Relaxed crystal structures

Mg3ReH7 (P63/mmc), relaxed in r2SCAN:
{"group": "P6_3/mmc", "cell": {"a": 4.822, "c": 10.555}, "sites": [["Mg", "2b", 0, 0, 0.25], ["Mg", "4f", "1/3", "2/3", 0.0684], ["Re", "2a", 0, 0, 0], ["H", "2c", "1/3", "2/3", 0.25], ["H", "12k", 0.1685, 0.337, 0.598]]}

Rb3MgH5 (I4/mcm), relaxed in r2SCAN:
{"group": "I4/mcm", "cell": {"a": 7.891, "c": 12.287}, "sites": [["Rb", "4a", 0, 0, 0.25], ["Rb", "8h", 0.1796, 0.6796, 0], ["Mg", "4b", 0, 0.5, 0.25], ["H", "4c", 0, 0, 0], ["H", "16l", 0.1307, 0.6307, 0.3418]]}

Ca4Mg3H14 (P-62m), relaxed in r2SCAN:
{"group": "P-62m", "cell": {"a": 6.206, "c": 6.862}, "sites": [["Ca", "2c", "1/3", "2/3", 0], ["Ca", "2e", 0, 0, 0.2333], ["Mg", "3g", 0.4412, 0, 0.5], ["H", "2d", "1/3", "2/3", 0.5], ["H", "3f", 0.7371, 0, 0], ["H", "3g", 0.7692, 0, 0.5], ["H", "6i", 0.3879, 0, 0.2248]]}

CsMgH3 (R-3m), relaxed in r2SCAN:
{"group": "R-3m", "cell": {"a": 6.232, "c": 22.247}, "sites": [["Cs", "3a", 0, 0, 0], ["Cs", "6c", 0, 0, 0.2132], ["Mg", "3b", 0, 0, 0.5], ["Mg", "6c", 0, 0, 0.3791], ["H", "9e", 0.5, 0, 0], ["H", "18h", 0.1361, 0.8639, 0.5591]]}

MgH2 (Pbcn), relaxed in r2SCAN:
{"group": "Pbcn", "cell": {"a": 4.474, "b": 5.404, "c": 4.906}, "sites": [["Mg", "4c", 0, 0.1657, 0.25], ["H", "8d", 0.2279, 0.11, 0.5806]]}
